Relaxed structures: amorphous SiO2/HfO2 with an oxide layer of 75% Cs and 25% La

Each slab has the added oxide between SiO2 below and HfO2 above. Learned potentials melted, quenched and relaxed it. DFT then relaxed only its middle, for up to 12 steps.

A slab (Cs6Hf24La2O102Si24), relaxed in r2SCAN:
158
Lattice="10.5 0 0 0 10.5 0 0 0 30" pbc="T T F"
O 6.726 3.791 5.083
O 4.233 2.712 5.153
O 1.91 1.123 5.542
O 9.252 4.657 5.579
O 4.84 5.424 5.747
Si 5.255 3.833 5.768
O 0.233 6.815 5.896
O 0.331 9.541 5.918
Si 3.357 1.663 6.069
Si 7.985 3.82 6.111
O 4.16 0.255 6.297
O 8.288 2.269 6.429
O 8.543 8.26 6.372
Si 10.364 5.351 6.534
Si 10.164 8.204 6.531
Si 1.011 0.326 6.644
O 1.026 4.237 6.677
O 6.202 9.382 6.771
O 4.175 7.852 6.903
Si 4.406 6.244 7.112
Si 4.647 9.438 7.15
O 10.489 1.35 7.349
O 2.946 2.609 7.35
O 5.408 3.419 7.365
Si 7.622 9.087 7.424
O 7.623 4.59 7.501
O 3.037 5.492 7.503
Si 8.918 1.454 7.667
Si 2.288 4.052 7.678
O 8.337 10.475 7.761
O 1.908 10.267 7.868
O 9.9 5.67 8.066
O 10.433 8.205 8.145
O 5.475 5.844 8.321
Si 6.268 4.406 8.354
O 4.267 9.809 8.691
O 7.386 8.302 8.81
O 8.599 2.178 9.065
Si 10.288 6.881 9.072
O 1.971 3.953 9.227
Si 2.841 10.459 9.182
O 2.362 1.434 9.725
O 6.158 3.679 9.753
O 1.002 6.236 10.029
O 7.072 5.847 10.109
Si 7.6 7.355 10.113
O 9.214 7.234 10.193
Si 1.22 4.634 10.447
Si 8.985 2.888 10.553
O 10.275 3.902 10.556
O 2.834 9.941 10.796
Si 6.503 4.632 11.174
Si 2.355 0.992 11.316
O 9.319 1.554 11.383
O 7.833 3.627 11.438
Cs 6.441 0.547 11.452
O 7.089 8.06 11.467
O 4.912 4.219 11.69
O 2.219 4.407 11.754
O 3.442 1.973 12.01
Cs 0.385 8.451 12.112
O 1.063 0.793 12.205
Si 3.591 3.594 12.327
O 6.623 5.682 12.541
Si 10.049 1.286 12.83
Si 7.215 7.169 12.927
Cs 3.85 7.389 13.18
O 9.235 0.112 13.532
O 8.713 7.105 13.458
O 10.353 2.537 13.742
O 3.754 3.644 13.929
O 6.388 8.036 13.995
Cs 0.27 5.393 14.621
O 0.209 8.526 14.763
La 8.563 8.877 15.151
Si 3.547 3.956 15.537
O 3.61 5.604 15.521
La 0.564 1.84 15.924
Cs 7.358 4.906 15.917
O 2.133 3.458 16.009
O 2.087 10.425 16.062
Hf 0.967 8.918 16.496
O 4.7 3.482 16.572
O 1.696 7.014 16.622
Cs 4.835 0.154 16.779
Si 3.154 6.457 16.842
O 9.926 10.39 16.869
O 9.6 3.305 17.008
O 4.214 7.662 17.05
O 9.449 7.69 17.066
O 3.359 5.547 18.232
O 0.857 1.908 18.644
O 5.925 2.194 18.597
Hf 4.797 3.777 18.648
O 8.653 5.41 18.638
O 5.957 5.457 18.649
O 6.111 8.682 18.637
O 0.627 5.41 18.745
O 0.936 8.928 18.654
Hf 10.061 0.199 18.848
Hf 9.834 3.672 18.889
Hf 9.795 7.135 18.93
Hf 4.893 7.18 18.919
O 8.716 1.585 19.179
O 8.898 9.208 19.38
O 3.184 3.521 19.825
O 3.104 0.191 19.949
Hf 1.969 5.439 20.127
O 3.229 7.372 20.059
Hf 7.064 2.034 20.212
Hf 7.347 5.386 20.242
Hf 2.038 1.875 20.251
Hf 7.189 8.845 20.276
Hf 2.066 9.02 20.297
O 8.399 3.677 20.426
O 8.411 7.097 20.461
O 0.628 0.188 20.721
O 6.347 0.183 20.731
O 0.766 3.699 20.693
O 5.84 3.763 20.666
O 5.909 7.14 20.745
O 0.739 7.155 20.676
O 1.874 1.941 22.367
O 7.124 1.944 22.367
O 1.871 5.431 22.369
O 7.123 5.434 22.369
O 1.87 8.932 22.365
O 7.12 8.937 22.363
O 4.596 1.934 22.567
O 9.845 1.935 22.561
O 4.594 5.432 22.568
O 9.844 5.434 22.565
O 4.591 8.93 22.561
O 9.843 8.935 22.555
Hf 0.458 0.185 22.847
Hf 5.705 0.182 22.849
Hf 0.457 7.184 22.848
Hf 0.46 3.685 22.851
Hf 5.711 3.684 22.855
Hf 5.706 7.182 22.851
Hf 8.371 8.934 23.947
Hf 3.122 1.931 23.954
Hf 8.372 1.933 23.951
Hf 3.12 5.429 23.956
Hf 8.372 5.434 23.954
Hf 3.119 8.928 23.952
O 1.823 0.185 24.321
O 7.075 0.188 24.32
O 1.827 3.684 24.329
O 7.078 3.687 24.33
O 1.823 7.181 24.324
O 7.075 7.188 24.322
O 4.264 0.176 24.374
O 9.516 0.182 24.372
O 4.27 3.68 24.381
O 9.519 3.682 24.375
O 4.265 7.181 24.379
O 9.516 7.187 24.373

A slab (Cs6Hf24La2O102Si24), relaxed in r2SCAN:
158
Lattice="10.5 0 0 0 10.5 0 0 0 31" pbc="T T F"
O 2.177 1.953 5.308
O 4.917 3.121 5.57
O 10.025 1.533 5.726
O 7.594 2.522 5.822
O 1.139 9.95 5.828
O 7.888 10.375 5.955
Si 1.027 1.058 6.086
Si 3.613 2.255 6.081
O 4.228 0.771 6.255
Si 8.544 1.323 6.371
Si 6.32 3.353 6.407
O 6.665 4.953 6.415
O 7.317 7.693 6.352
O 0.892 7.412 6.567
O 9.104 5.886 6.688
O 3.289 8.769 6.706
O 0.946 4.78 6.909
Si 1.653 8.799 6.875
Si 7.544 6.204 6.995
Si 7.343 9.203 6.955
Si 0.102 6.146 7.216
Si 4.272 9.977 7.225
O 5.803 9.532 7.347
O 3.107 3.1 7.381
O 1.308 1.248 7.692
O 6.145 2.661 7.886
Si 2.081 4.221 7.916
O 8.712 1.345 8.015
O 8.376 9.32 8.235
O 3.034 5.487 8.272
O 1.35 9.315 8.417
O 3.615 0.023 8.61
O 7.179 6.339 8.574
Si 2.012 0.276 8.803
O 10.498 6.438 8.796
Si 8.544 0.18 9.139
O 1.452 3.78 9.342
Si 5.912 2.88 9.443
O 4.95 4.147 9.478
Si 4.026 5.439 9.546
O 4.841 6.8 9.596
Si 6.428 6.771 9.952
O 5.312 1.569 10.147
O 7.303 3.199 10.147
O 1.794 0.819 10.315
Si 10.074 6.191 10.349
O 9.101 4.92 10.357
O 6.748 8.209 10.535
O 8.416 0.372 10.625
Si 1.793 4.383 10.814
O 3.193 5.19 10.906
Si 7.78 4.399 11.094
O 6.731 5.63 11.072
O 9.512 7.48 11.1
O 0.809 5.591 11.237
Si 5.285 1.072 11.697
Si 2.144 1.51 11.775
O 1.822 3.114 11.782
O 5.591 10.033 11.908
O 3.712 1.303 12.15
Si 6.34 8.586 12.11
O 10.202 9.63 12.37
O 6.312 1.907 12.61
O 8.014 3.863 12.592
Si 9.349 8.259 12.575
O 7.802 8.7 12.828
O 5.372 7.643 12.895
O 1.242 0.987 12.99
O 9.086 1.521 13.022
Cs 2.555 7.811 12.956
Si 7.723 2.387 13.327
Si 10.23 0.401 13.385
O 9.937 7.407 13.776
Cs 0.125 4.45 14.132
O 7.505 2.547 14.87
O 10.163 10.479 14.918
Cs 4.563 10.497 15.095
Cs 6.843 6.109 15.205
La 10.33 8.178 16.147
O 9.775 6.027 16.34
O 2.138 7.961 16.309
La 8.597 1.232 16.581
O 10.091 3.067 16.61
O 5.17 8.418 17.047
O 6.367 0.565 17.102
Cs 2.727 3.057 17.084
O 8.419 9.219 17.082
Hf 9.867 4.635 17.686
Hf 3.463 7.708 17.736
O 7.823 4.986 18.035
Hf 6.692 9.366 17.994
O 1.196 5.066 18.379
O 3.798 5.998 18.589
O 5.057 3.587 18.726
O 8.189 1.952 18.812
O 1.571 1.568 19.145
Hf 6.918 3.478 19.15
O 2.957 8.701 19.301
O 9.645 7.594 19.516
O 6.624 7.722 19.453
Hf 8.083 6.323 19.686
Cs 4.224 1.06 19.792
O 9.587 4.804 19.908
O 6.701 10.221 19.866
O 9.737 10.334 20.085
Hf 4.484 5.027 20.151
Hf 1.041 5.024 20.334
O 6.532 5.079 20.365
Hf 0.788 0.953 20.699
Hf 8.118 0.997 20.717
O 2.795 3.983 20.66
O 6.62 2.488 20.897
O 9.832 2.304 21.07
Hf 9.855 8.576 21.227
Hf 2.978 8.371 21.285
Hf 6.439 8.629 21.312
O 1.249 6.745 21.381
O 4.369 6.738 21.403
O 1.245 9.493 21.461
O 8.131 7.002 21.579
O 4.617 9.39 21.599
O 8.133 9.602 21.834
O 4.671 4.361 22.331
O 0.998 4.294 22.384
O 8.117 4.28 22.507
O 1.391 1.744 22.597
O 8.077 1.726 22.716
O 4.532 1.935 22.718
Hf 2.92 3.293 22.881
Hf 6.354 3.251 22.854
Hf 9.765 3.266 22.901
O 2.851 7.727 23.273
O 6.353 7.726 23.268
O 9.865 7.723 23.272
Hf 1.123 6.189 23.472
Hf 4.623 6.192 23.47
Hf 8.128 6.19 23.47
O 2.856 10.297 23.95
O 6.362 10.299 23.938
O 2.872 5.204 23.969
O 6.373 5.206 23.967
O 9.872 5.2 23.977
O 9.856 10.293 23.953
Hf 1.102 0.896 24.497
Hf 4.603 0.898 24.487
Hf 8.104 0.898 24.498
O 2.862 2.234 24.652
O 6.36 2.234 24.654
O 9.863 2.23 24.67
Hf 2.859 8.629 25.079
Hf 6.36 8.634 25.073
Hf 9.862 8.626 25.08
O 1.113 7.375 25.217
O 4.612 7.379 25.211
O 8.113 7.381 25.208
O 1.108 9.816 25.799
O 4.615 9.82 25.79
O 8.102 9.819 25.799

A slab (Cs6Hf24La2O102Si24), relaxed in r2SCAN:
158
Lattice="10.5 0 0 0 10.5 0 0 0 30" pbc="T T F"
O 7.251 0.693 5.144
O 4.544 0.043 5.228
O 0.292 7.362 5.175
O 1.915 9.595 5.3
O 9.718 9.804 5.26
O 3.735 7.748 5.369
O 5.562 2.706 5.618
O 0.119 4.393 5.593
Si 0.486 8.895 5.745
Si 5.759 1.071 5.781
Si 3.477 9.357 5.75
Si 8.717 0.44 5.876
O 9.642 1.796 5.875
O 4.323 5.068 5.875
Si 0.344 5.976 6.072
Si 3.5 6.407 6.331
Si 5.507 4.121 6.49
O 1.92 6.02 6.549
Si 10.071 3.192 6.587
O 6.832 5.11 6.622
O 9.479 6.137 7.001
O 8.28 10.356 7.348
O 5.866 0.78 7.378
O 8.721 3.647 7.352
O 0.529 8.757 7.379
O 3.595 9.379 7.379
Si 8.234 5.179 7.489
O 0.654 3.058 7.803
O 4.152 6.838 7.758
O 6.113 8.684 7.764
O 5.189 3.599 7.998
Si 6.819 10.139 8.031
Si 4.563 8.34 8.183
O 0.574 0.648 8.375
Si 0.458 9.596 8.751
O 8.025 5.648 9.012
Si 0.367 2.082 9.103
Si 5.591 3.584 9.558
O 9.614 9.361 9.605
O 6.848 10.233 9.607
O 4.394 8.431 9.766
O 1.675 9.261 9.795
O 9.445 2.013 9.896
O 7.104 3.059 9.852
O 5.406 5.162 9.983
O 1.54 2.496 10.127
Cs 2.136 5.625 10.238
O 4.627 2.719 10.495
Si 8.654 5.751 10.512
O 9.571 7.064 10.674
O 9.768 4.608 10.793
Si 8.149 2.333 10.876
Si 9.514 8.613 11.043
Si 6.989 10.089 11.204
Si 4.522 8.453 11.375
Si 1.736 9.559 11.415
Si 5.774 5.601 11.505
O 7.383 5.849 11.534
O 7.601 0.997 11.598
Si 1.7 2.213 11.74
O 8.086 8.977 11.68
O 5.584 9.576 11.812
O 1.876 0.597 11.85
O 4.997 6.986 11.881
O 3.025 8.722 11.953
O 0.304 8.991 11.968
Si 4.559 2.886 12.175
O 8.382 3.198 12.221
O 2.915 3.091 12.305
O 0.37 2.743 12.444
Si 9.804 4 12.404
O 5.197 4.436 12.45
O 5.169 1.765 13.019
O 9.992 5.121 13.444
Cs 7.783 6.581 14.892
Cs 3.717 6.003 15.108
Cs 6.864 1.561 15.307
O 7.33 4.16 16.25
Cs 10.403 4.454 16.566
Cs 0.052 9.611 16.731
O 6.159 9.41 16.853
O 2.782 1.484 17.031
O 2.691 8.111 16.957
O 2.722 4.573 17.242
O 5.904 6.377 17.225
La 3.9 9.991 17.269
O 8.669 7.603 17.747
Hf 6.496 4.503 17.91
O 5.381 2.644 17.972
Hf 6.607 7.982 18.113
Hf 3.263 2.986 18.181
La 2.971 6.697 18.732
O 0.429 3.171 19.029
O 4.668 4.888 19.077
O 0.473 0.366 19.2
O 7.82 2.904 19.183
O 7.834 5.406 19.192
O 4.844 8.454 19.183
O 7.925 0.363 19.311
O 0.6 5.95 19.279
O 4.386 0.623 19.354
Hf 6.211 1.54 19.57
Hf 9.273 6.875 19.552
Hf 9.615 1.824 19.702
O 7.413 7.979 20.054
O 2.753 3.264 20.17
O 2.446 8.627 20.197
Hf 0.835 4.392 20.628
O 9.861 8.51 20.585
Hf 4.16 9.698 20.753
Hf 0.95 9.821 20.794
O 5.948 2.936 20.939
Hf 7.773 4.275 20.922
Hf 8.044 9.61 20.909
Hf 4.352 4.36 20.952
O 6.133 0.08 21.238
O 9.608 3.158 21.18
O 2.638 5.55 21.288
O 9.434 5.654 21.293
O 2.616 0.368 21.412
O 9.608 0.473 21.381
O 6.119 5.475 21.416
O 0.851 4.412 23.001
O 4.35 4.41 22.999
O 7.848 4.412 23.002
O 0.852 9.662 22.998
O 4.349 9.659 23
O 7.848 9.662 22.997
O 0.851 1.688 23.194
O 4.349 1.685 23.195
O 7.849 1.688 23.193
O 0.849 6.937 23.192
O 4.349 6.934 23.194
O 7.849 6.936 23.194
Hf 2.599 0.571 23.485
Hf 6.099 0.571 23.485
Hf 9.599 0.574 23.481
Hf 2.598 5.821 23.483
Hf 6.098 5.821 23.485
Hf 9.598 5.822 23.485
Hf 0.851 3.157 24.585
Hf 4.35 3.156 24.583
Hf 7.85 3.157 24.585
Hf 0.85 8.407 24.581
Hf 4.35 8.405 24.583
Hf 7.85 8.407 24.581
O 2.599 2.007 25.012
O 6.1 2.007 25.011
O 9.599 2.009 25.009
O 2.6 4.448 24.956
O 6.097 4.448 24.957
O 9.599 4.45 24.958
O 2.598 7.256 25.008
O 6.099 7.257 25.01
O 9.599 7.26 25.009
O 2.599 9.698 24.957
O 6.1 9.698 24.956
O 9.598 9.7 24.951

A slab (Cs6Hf24La2O102Si24), relaxed in r2SCAN:
158
Lattice="10.5 0 0 0 10.5 0 0 0 30" pbc="T T F"
O 6.674 5.241 5.104
O 9.338 4.465 5.245
O 5.724 2.921 5.349
O 8.583 6.984 5.334
O 5.652 0.36 5.478
O 0.932 2.723 5.621
O 3.814 4.537 5.559
O 0.122 8.522 5.576
O 7.84 9.416 5.572
Si 8.158 5.497 5.734
O 5.369 8.294 5.724
O 1.144 0.239 5.819
Si 5.435 4.437 5.803
O 3.397 1.702 5.912
O 3.029 6.829 5.941
Si 9.041 8.372 5.99
Si 5.002 1.686 6.095
Si 6.322 9.556 6.138
Si 0.051 3.935 6.199
Si 1.845 1.586 6.321
O 1.177 5.092 6.421
Si 1.333 9.261 6.423
Si 2.759 5.348 6.522
O 2.973 9.179 6.466
Si 4.019 7.942 6.556
O 5.596 4.886 7.365
O 8.157 5.403 7.362
O 5.412 1.902 7.64
O 9.838 3.473 7.593
O 8.956 8.503 7.612
O 6.14 9.698 7.756
O 1.737 1.59 7.941
O 4.577 7.365 7.993
O 0.969 8.95 7.979
O 3.217 5.222 8.105
Si 8.679 4.283 8.412
Si 4.744 5.787 8.418
Si 9.995 9.21 8.625
O 9.903 0.354 8.674
O 7.448 3.324 8.87
Si 6.226 2.228 9.004
Si 0.692 1.295 9.182
Si 6.501 9.803 9.336
O 6.997 0.865 9.458
O 9.274 5.183 9.583
O 7.49 8.526 9.618
O 0.186 2.676 9.899
O 4.976 2.727 9.927
O 5.357 5.662 9.912
O 9.921 8.676 10.155
O 1.566 0.561 10.342
Cs 2.591 8.126 10.312
O 5.481 9.659 10.586
O 2.438 3.778 10.866
Si 8.49 8.308 10.894
Si 3.928 3.032 11.159
Si 0.871 3.358 11.227
Si 8.945 5.268 11.153
O 7.459 4.622 11.425
Si 5.889 5.215 11.438
O 8.82 6.837 11.535
O 10.249 4.465 11.785
Si 2.008 0.902 11.935
O 3.482 1.651 11.856
O 4.847 4.093 12
O 7.819 9.247 12.014
Si 6.215 9.902 12.12
O 0.979 2.17 12.341
O 5.983 6.429 12.471
O 6.337 0.887 12.563
O 3.389 7.166 12.606
O 1.942 10.122 12.82
O 5.45 8.887 13.117
Si 4.832 7.345 13.315
Cs 8.424 1.961 13.805
La 2.154 8.295 14.536
O 4.724 7.099 14.89
Cs 8.02 7.856 14.964
O 0.235 7.649 15.361
Cs 3.688 4.851 16.102
O 1.863 9.745 16.278
Cs 0.587 1.793 16.457
Cs 4.956 9.703 16.69
O 9.475 9.913 16.769
Hf 0.456 8.556 17.199
O 2.236 7.1 17.303
La 8.197 10.328 18.746
O 6.833 1.872 18.802
O 9.621 8.094 18.807
O 6.829 8.246 18.789
O 4.111 1.558 19.033
O 9.482 1.904 18.958
O 1.64 4.869 18.986
O 4.109 5.026 18.981
O 6.883 5.082 18.969
O 1.444 9.011 18.984
O 1.65 1.597 19.054
O 9.373 5.064 19.084
O 3.998 8.639 19.127
Hf 2.815 6.734 19.151
Hf 8.077 6.742 19.443
Hf 8.07 3.385 19.467
Hf 2.814 3.288 19.554
Hf 2.807 10.398 19.601
Hf 5.582 1.569 20.482
Hf 0.275 5.072 20.541
Hf 5.516 8.529 20.514
O 6.553 10.299 20.496
Hf 0.201 1.588 20.577
Hf 5.482 5.106 20.555
O 1.376 6.864 20.57
Hf 0.212 8.61 20.59
O 1.396 3.306 20.946
O 6.66 3.342 20.89
O 6.682 6.806 20.9
O 9.423 10.29 20.851
O 4.149 3.348 21.026
O 4.15 6.78 20.952
O 1.432 10.391 21.012
O 9.378 3.341 21.063
O 9.379 6.866 21.055
O 4.148 10.359 21.074
O 0.047 1.581 22.695
O 5.296 1.573 22.69
O 0.041 5.09 22.692
O 5.29 5.076 22.686
O 0.049 8.595 22.702
O 5.297 8.571 22.693
O 2.766 1.579 22.887
O 8.016 1.58 22.891
O 2.76 5.079 22.878
O 8.013 5.085 22.885
O 2.767 8.582 22.89
O 8.019 8.584 22.897
Hf 3.877 3.33 23.167
Hf 9.126 3.335 23.172
Hf 3.881 6.829 23.169
Hf 9.131 6.834 23.181
Hf 3.882 10.33 23.174
Hf 9.135 10.335 23.186
Hf 1.293 1.583 24.28
Hf 6.542 1.578 24.278
Hf 1.293 5.083 24.275
Hf 6.538 5.079 24.273
Hf 1.298 8.584 24.285
Hf 6.544 8.577 24.282
O 5.241 3.329 24.644
O 10.492 3.342 24.646
O 5.245 6.822 24.647
O 2.436 3.334 24.697
O 7.683 3.331 24.697
O 0 6.838 24.655
O 2.443 6.829 24.696
O 7.688 6.827 24.706
O 2.442 10.335 24.702
O 5.247 10.326 24.651
O 7.688 10.331 24.708
O 10.498 10.342 24.666

A slab (Cs6Hf24La2O102Si24), relaxed in r2SCAN:
158
Lattice="10.5 0 0 0 10.5 0 0 0 30" pbc="T T F"
O 9.456 5.36 5.116
O 6.75 5.894 5.138
O 4.896 7.964 5.112
O 4.37 0.25 5.413
O 0.571 7.324 5.413
O 1.628 4.806 5.499
O 2.514 9.02 5.514
O 4.18 5.397 5.57
Si 5.356 6.507 5.731
Si 4.083 9.208 5.837
O 6.089 2.103 5.879
O 3.513 2.834 5.858
Si 8.049 5.33 5.943
Si 0.357 5.767 5.852
O 0.042 10.028 5.867
Si 1.043 8.726 6.073
Si 4.574 1.642 6.231
Si 3.06 4.377 6.171
O 7.927 3.803 6.451
O 8.487 1.21 6.648
Si 7.349 2.369 6.86
Si 9.803 0.37 7.071
O 8.207 6.273 7.264
O 5.62 6.753 7.314
O 4.476 9.098 7.417
O 0.142 5.611 7.473
O 1.114 8.47 7.665
O 4.504 1.344 7.835
O 0.369 1.413 7.775
O 2.906 4.525 7.795
O 9.441 9.755 8.199
Si 4.758 7.742 8.251
O 6.78 2.412 8.396
Si 9.351 6.058 8.378
O 3.315 7.041 8.418
Si 0.017 8.71 8.823
Si 5.499 1.667 9.045
Si 2.95 5.591 9.01
O 9.668 7.404 9.211
Si 0.479 1.754 9.392
O 8.872 5.007 9.507
O 0.302 3.354 9.62
O 5.511 7.944 9.658
O 5.961 0.339 9.852
O 1.649 5.869 9.934
O 1.922 1.317 10.056
O 4.746 2.579 10.139
O 4.135 5.19 10.057
O 0.911 9.154 10.072
O 9.874 1.033 10.328
Si 9.717 4.114 10.573
O 3.418 8.569 11.085
Si 4.977 8.123 11.166
Si 1.838 8.84 11.331
Si 6.472 0.221 11.392
O 8.772 3.099 11.406
Si 1.337 5.934 11.547
O 8.022 0.337 11.593
Si 1.844 1.269 11.697
Si 4.635 2.483 11.741
O 10.457 5.119 11.65
Si 4.215 5.331 11.665
Si 9.319 1.57 11.888
O 5.895 9.246 11.912
O 5.039 6.713 12.005
O 1.188 7.511 12.037
O 0.575 2.064 12.237
O 1.772 10.189 12.236
O 5.734 1.409 12.271
O 3.214 1.939 12.258
O 4.912 4 12.306
O 2.707 5.41 12.261
O 9.114 1.388 13.494
Cs 9.034 8.888 13.533
Cs 3.984 9.618 14.498
O 0.811 4.787 14.564
Cs 7.044 3.157 14.673
La 0.338 2.807 14.856
O 2.123 1.374 15.426
Cs 3.195 5.745 15.847
O 5.127 1.18 16.317
Cs 9.989 6.214 16.596
O 6.378 5.365 16.661
O 6.08 8.675 16.767
Hf 3.242 1.489 16.992
O 9.739 3.363 16.956
O 3.398 3.452 17.419
Cs 9.721 9.742 17.482
O 3.36 9.929 17.519
Hf 6.339 6.913 17.818
Hf 5.644 10.302 17.805
La 6.158 3.463 18.308
O 7.294 0.506 18.6
O 8.087 7.551 18.566
O 4.429 7.031 18.662
O 4.468 1.603 18.819
O 1.254 2.047 18.835
O 1.235 4.759 18.768
O 1.399 7.612 18.769
Hf 10.105 3.477 18.866
Hf 3.097 8.61 19.145
O 8.185 2.897 19.22
Hf 2.814 3.594 19.409
O 6.624 5.56 19.409
O 5.026 9.601 19.626
O 4.69 4.159 19.836
O 9.605 5.266 19.84
O 9.769 10.496 20.077
Hf 8.15 1.26 20.341
Hf 1.007 6.305 20.271
O 2.549 10.208 20.29
Hf 8.169 6.656 20.371
Hf 0.944 0.904 20.541
Hf 4.661 6.087 20.527
Hf 4.432 0.765 20.594
O 2.689 5.16 20.706
O 6.254 1.796 20.936
O 9.974 2.396 20.925
O 3.036 7.577 20.925
O 2.834 2.199 20.975
O 6.306 7.379 21.044
O 9.924 7.519 20.995
O 1.098 1.044 22.611
O 4.608 1.045 22.613
O 8.099 1.043 22.616
O 1.098 6.295 22.612
O 4.605 6.296 22.614
O 8.099 6.292 22.615
O 1.097 3.568 22.804
O 4.6 3.57 22.806
O 8.097 3.568 22.812
O 1.1 8.819 22.804
O 4.602 8.82 22.807
O 8.1 8.818 22.809
Hf 2.85 2.456 23.095
Hf 6.349 2.452 23.101
Hf 9.847 2.453 23.098
Hf 2.85 7.705 23.096
Hf 6.351 7.703 23.099
Hf 9.849 7.704 23.097
Hf 1.099 5.039 24.194
Hf 4.6 5.039 24.196
Hf 8.098 5.039 24.199
Hf 1.101 10.289 24.194
Hf 4.603 10.289 24.196
Hf 8.101 10.288 24.198
O 2.851 1.082 24.564
O 6.35 1.079 24.574
O 9.85 1.081 24.571
O 2.848 3.891 24.619
O 6.346 3.889 24.626
O 9.85 3.891 24.623
O 2.848 6.332 24.565
O 6.349 6.329 24.573
O 9.848 6.331 24.57
O 2.85 9.142 24.621
O 6.351 9.138 24.625
O 9.853 9.141 24.622

A slab (Cs6Hf24La2O102Si24), relaxed in r2SCAN:
158
Lattice="10.5 0 0 0 10.5 0 0 0 30" pbc="T T F"
O 3.771 7.743 5.136
O 9.585 5.311 5.239
O 9.933 0.17 5.414
O 9.465 2.635 5.362
O 1.26 6.575 5.413
O 5.697 9.625 5.416
O 1.648 9.165 5.514
O 7.476 1.032 5.777
Si 2.315 7.725 5.832
O 9.752 8.157 5.792
O 6.062 6.858 5.907
Si 5.131 8.196 5.923
Si 10.224 6.617 5.977
Si 9.016 1.282 6.13
O 4.958 1.707 6.113
Si 0.182 9.459 6.13
Si 6.038 0.501 6.239
Si 9.757 3.975 6.168
O 5.662 4.224 6.481
O 0.708 3.971 6.885
Si 4.71 3.021 7.051
O 3.136 3.356 7.079
Si 5.891 5.716 7.081
O 8.655 4.036 7.356
O 2.402 7.455 7.442
O 9.818 6.382 7.549
O 4.741 8.423 7.494
O 0.458 9.829 7.706
O 6.136 0.165 7.799
O 9.345 1.273 7.751
Si 1.774 3.389 7.95
O 4.539 5.926 7.973
O 7.151 5.95 8.07
Si 8.667 5.42 8.19
Si 3.788 7.325 8.249
O 1.317 1.88 8.381
Si 0.189 0.711 8.539
O 5.104 2.772 8.595
Si 6.058 0.02 9.365
O 1.815 3.946 9.516
O 9.126 5.267 9.712
O 3.58 7.844 9.781
O 4.483 10.378 9.757
O 6.857 9.21 9.866
O 0.052 0.221 10.032
Si 5.783 2.745 10.048
O 6.658 1.363 10.079
O 6.666 4.088 10.253
Si 3.847 9.205 10.668
O 6.572 6.771 10.897
Si 1.514 3.486 11.109
Si 6.646 8.353 11.235
Si 0.995 0.169 11.347
O 4.748 2.627 11.278
Si 9.537 5.492 11.256
O 2.452 9.847 11.271
Si 6.668 5.239 11.422
O 1.309 1.838 11.507
O 9.934 7.054 11.499
O 0.196 4.369 11.577
O 5.093 8.816 11.726
O 2.748 4.063 11.993
O 8.163 5.114 12.117
O 7.923 8.703 12.184
O 5.36 4.929 12.311
O 0.026 9.725 12.286
Si 4.281 3.674 12.475
Si 9.553 8.32 12.561
Cs 7.241 1.585 13.352
O 4.376 3.057 13.905
O 9.728 7.818 14.021
Cs 4.04 10.353 14.592
Cs 1.709 6.131 14.83
Cs 8.42 5.357 15.621
O 4.7 5.542 15.574
O 8.422 1.627 15.76
Cs 0.653 1.475 16.002
O 5.511 1.719 15.989
Hf 4.599 3.635 16.044
O 2.589 3.639 16.204
Cs 8.774 8.996 16.521
O 2.791 9.006 16.631
O 6.548 3.863 16.988
Hf 7.144 1.858 17.105
La 4.24 7.301 17.088
O 6.034 8.765 17.389
O 0.113 4.221 17.54
O 4.307 3.685 18.192
Hf 2.24 4.015 18.156
O 2.177 6.123 18.392
O 0.046 10.168 18.398
O 7.512 0.447 18.633
La 2.434 10.053 18.633
O 1.776 2.046 18.738
O 8.123 2.905 18.714
O 5.202 6.06 18.824
O 4.656 0.636 18.881
O 8.032 5.54 18.905
Hf 6.235 4.362 18.962
Hf 9.63 4.205 19.214
Hf 5.97 9.613 19.151
O 8.886 8.33 19.478
O 4.104 8.479 19.452
Si 10.1 9.382 19.72
O 1.11 4.329 19.943
O 0.911 8.427 20.085
Hf 1.333 6.426 20.226
O 6.271 2.852 20.34
Hf 8.037 1.536 20.354
Hf 8.027 6.839 20.5
Hf 4.775 6.94 20.544
O 6.452 8.14 20.54
Hf 4.555 1.744 20.564
O 9.802 2.657 20.585
Hf 1.442 2.345 20.698
O 3.22 3.18 20.817
O 9.842 5.815 20.811
O 9.655 10.489 20.868
O 6.36 0.356 20.991
O 2.779 0.578 20.954
O 6.399 5.55 20.984
O 3.029 5.967 21.034
O 1.143 1.516 22.622
O 4.649 1.515 22.616
O 8.147 1.517 22.619
O 1.148 6.767 22.633
O 4.65 6.768 22.633
O 8.151 6.77 22.634
O 1.149 4.241 22.82
O 4.649 4.242 22.816
O 8.148 4.244 22.821
O 1.147 9.489 22.82
O 4.648 9.488 22.819
O 8.148 9.489 22.827
Hf 2.898 0.105 23.103
Hf 6.397 0.104 23.104
Hf 9.897 0.107 23.108
Hf 2.899 5.358 23.113
Hf 6.398 5.359 23.113
Hf 9.899 5.359 23.115
Hf 1.147 2.77 24.207
Hf 4.648 2.768 24.201
Hf 8.146 2.768 24.205
Hf 1.148 8.023 24.215
Hf 4.647 8.023 24.216
Hf 8.148 8.021 24.219
O 2.899 1.477 24.572
O 6.396 1.474 24.573
O 9.894 1.476 24.58
O 2.899 3.917 24.634
O 6.395 3.916 24.634
O 9.897 3.917 24.634
O 2.898 6.729 24.587
O 6.399 6.726 24.588
O 9.901 6.729 24.59
O 2.897 9.172 24.637
O 6.394 9.17 24.64
O 9.899 9.172 24.641
